Relaxed structures: CN

A uniaxial stress strained CN along [010]. Positive strain is tensile. The atoms and the rest of the lattice relaxed, so that the only stress is the imposed one.

CN (Pnnm), relaxed in optB88-vdW (VASP):
{"group": "Pnnm", "cell": {"a": 3.949, "b": 5.318, "c": 2.377}, "sites": [["C", "4g", 0.0503, 0.1457, 0], ["N", "4g", 0.2443, 0.1908, 0.5]]}

CN (Pnnm), relaxed in B3LYP (our DFT code):
{"group": "Pnnm", "cell": {"a": 3.937, "b": 5.315, "c": 2.371}, "sites": [["C", "4g", 0.0474, 0.1463, 0], ["N", "4g", 0.2397, 0.1939, 0.5]]}

CN (Pnnm), -1% uniaxial strain along [010], relaxed in HSE06 (our DFT code):
{"group": "Pnnm", "cell": {"a": 3.924, "b": 5.21, "c": 2.358}, "sites": [["C", "4g", 0.0475, 0.1467, 0], ["N", "4g", 0.2407, 0.1931, 0.5]]}

CN (Pnnm), -1% uniaxial strain along [010], relaxed in PBEsol (our DFT code):
{"group": "Pnnm", "cell": {"a": 3.94, "b": 5.23, "c": 2.362}, "sites": [["C", "4g", 0.0485, 0.1467, 0], ["N", "4g", 0.2419, 0.1921, 0.5]]}

CN (Pnnm), -1% uniaxial strain along [010], relaxed in r2SCAN (our DFT code):
{"group": "Pnnm", "cell": {"a": 3.944, "b": 5.24, "c": 2.364}, "sites": [["C", "4g", 0.049, 0.1463, 0], ["N", "4g", 0.242, 0.192, 0.5]]}

CN (Pnnm), -1% uniaxial strain along [010], relaxed in optB88-vdW (VASP):
{"group": "Pnnm", "cell": {"a": 3.961, "b": 5.265, "c": 2.378}, "sites": [["C", "4g", 0.05, 0.1461, 0], ["N", "4g", 0.2434, 0.1911, 0.5]]}

CN (Pnnm), -1% uniaxial strain along [010], relaxed in B3LYP (our DFT code):
{"group": "Pnnm", "cell": {"a": 3.949, "b": 5.262, "c": 2.372}, "sites": [["C", "4g", 0.047, 0.1467, 0], ["N", "4g", 0.2387, 0.1944, 0.5]]}

CN (Pnnm), -0.5% uniaxial strain along [010], relaxed in HSE06 (our DFT code):
{"group": "Pnnm", "cell": {"a": 3.918, "b": 5.236, "c": 2.357}, "sites": [["C", "4g", 0.0476, 0.1464, 0], ["N", "4g", 0.2411, 0.1929, 0.5]]}

CN (Pnnm), -0.5% uniaxial strain along [010], relaxed in PBEsol (our DFT code):
{"group": "Pnnm", "cell": {"a": 3.934, "b": 5.257, "c": 2.362}, "sites": [["C", "4g", 0.0486, 0.1465, 0], ["N", "4g", 0.2423, 0.192, 0.5]]}

CN (Pnnm), -0.5% uniaxial strain along [010], relaxed in r2SCAN (our DFT code):
{"group": "Pnnm", "cell": {"a": 3.939, "b": 5.266, "c": 2.364}, "sites": [["C", "4g", 0.0491, 0.1461, 0], ["N", "4g", 0.2424, 0.1919, 0.5]]}

CN (Pnnm), -0.5% uniaxial strain along [010], relaxed in optB88-vdW (VASP):
{"group": "Pnnm", "cell": {"a": 3.955, "b": 5.291, "c": 2.378}, "sites": [["C", "4g", 0.0501, 0.1459, 0], ["N", "4g", 0.2439, 0.1909, 0.5]]}

CN (Pnnm), -0.5% uniaxial strain along [010], relaxed in B3LYP (our DFT code):
{"group": "Pnnm", "cell": {"a": 3.943, "b": 5.288, "c": 2.371}, "sites": [["C", "4g", 0.0472, 0.1465, 0], ["N", "4g", 0.2392, 0.1942, 0.5]]}

CN (Pnnm), +0.5% uniaxial strain along [010], relaxed in HSE06 (our DFT code):
{"group": "Pnnm", "cell": {"a": 3.906, "b": 5.289, "c": 2.356}, "sites": [["C", "4g", 0.0478, 0.1459, 0], ["N", "4g", 0.2419, 0.1926, 0.5]]}

CN (Pnnm), +0.5% uniaxial strain along [010], relaxed in PBEsol (our DFT code):
{"group": "Pnnm", "cell": {"a": 3.923, "b": 5.31, "c": 2.361}, "sites": [["C", "4g", 0.0488, 0.146, 0], ["N", "4g", 0.243, 0.1917, 0.5]]}

CN (Pnnm), +0.5% uniaxial strain along [010], relaxed in r2SCAN (our DFT code):
{"group": "Pnnm", "cell": {"a": 3.927, "b": 5.319, "c": 2.363}, "sites": [["C", "4g", 0.0494, 0.1456, 0], ["N", "4g", 0.2432, 0.1915, 0.5]]}

CN (Pnnm), +0.5% uniaxial strain along [010], relaxed in optB88-vdW (VASP):
{"group": "Pnnm", "cell": {"a": 3.943, "b": 5.345, "c": 2.377}, "sites": [["C", "4g", 0.0504, 0.1455, 0], ["N", "4g", 0.2447, 0.1906, 0.5]]}

CN (Pnnm), +0.5% uniaxial strain along [010], relaxed in B3LYP (our DFT code):
{"group": "Pnnm", "cell": {"a": 3.932, "b": 5.341, "c": 2.37}, "sites": [["C", "4g", 0.0475, 0.1461, 0], ["N", "4g", 0.2401, 0.1937, 0.5]]}

CN (Pnnm), +1% uniaxial strain along [010], relaxed in HSE06 (our DFT code):
{"group": "Pnnm", "cell": {"a": 3.9, "b": 5.315, "c": 2.356}, "sites": [["C", "4g", 0.0479, 0.1457, 0], ["N", "4g", 0.2423, 0.1924, 0.5]]}

CN (Pnnm), +1% uniaxial strain along [010], relaxed in PBEsol (our DFT code):
{"group": "Pnnm", "cell": {"a": 3.917, "b": 5.336, "c": 2.36}, "sites": [["C", "4g", 0.0489, 0.1458, 0], ["N", "4g", 0.2433, 0.1916, 0.5]]}

CN (Pnnm), +1% uniaxial strain along [010], relaxed in r2SCAN (our DFT code):
{"group": "Pnnm", "cell": {"a": 3.922, "b": 5.346, "c": 2.362}, "sites": [["C", "4g", 0.0495, 0.1454, 0], ["N", "4g", 0.2436, 0.1914, 0.5]]}

CN (Pnnm), +1% uniaxial strain along [010], relaxed in optB88-vdW (VASP):
{"group": "Pnnm", "cell": {"a": 3.937, "b": 5.371, "c": 2.376}, "sites": [["C", "4g", 0.0505, 0.1453, 0], ["N", "4g", 0.2451, 0.1904, 0.5]]}

CN (Pnnm), +1% uniaxial strain along [010], relaxed in B3LYP (our DFT code):
{"group": "Pnnm", "cell": {"a": 3.926, "b": 5.368, "c": 2.37}, "sites": [["C", "4g", 0.0477, 0.1459, 0], ["N", "4g", 0.2405, 0.1935, 0.5]]}

CN (Pnnm), +1% uniaxial strain along [010], other dimensions held, relaxed in HSE06 (our DFT code):
{"group": "Pnnm", "cell": {"a": 3.912, "b": 5.315, "c": 2.357}, "sites": [["C", "4g", 0.0476, 0.1459, 0], ["N", "4g", 0.2415, 0.193, 0.5]]}

CN (Pnnm), +1% uniaxial strain along [010], other dimensions held, relaxed in PBEsol (our DFT code):
{"group": "Pnnm", "cell": {"a": 3.928, "b": 5.336, "c": 2.361}, "sites": [["C", "4g", 0.0487, 0.1459, 0], ["N", "4g", 0.2428, 0.1919, 0.5]]}

CN (Pnnm), +1% uniaxial strain along [010], other dimensions held, relaxed in r2SCAN (our DFT code):
{"group": "Pnnm", "cell": {"a": 3.933, "b": 5.346, "c": 2.363}, "sites": [["C", "4g", 0.0491, 0.1457, 0], ["N", "4g", 0.2425, 0.192, 0.5]]}

CN (Pnnm), +1% uniaxial strain along [010], other dimensions held, relaxed in optB88-vdW (VASP):
{"group": "Pnnm", "cell": {"a": 3.949, "b": 5.371, "c": 2.377}, "sites": [["C", "4g", 0.0502, 0.1454, 0], ["N", "4g", 0.2441, 0.1909, 0.5]]}

CN (Pnnm), +1% uniaxial strain along [010], other dimensions held, relaxed in B3LYP (our DFT code):
{"group": "Pnnm", "cell": {"a": 3.937, "b": 5.368, "c": 2.371}, "sites": [["C", "4g", 0.0473, 0.1461, 0], ["N", "4g", 0.2396, 0.194, 0.5]]}
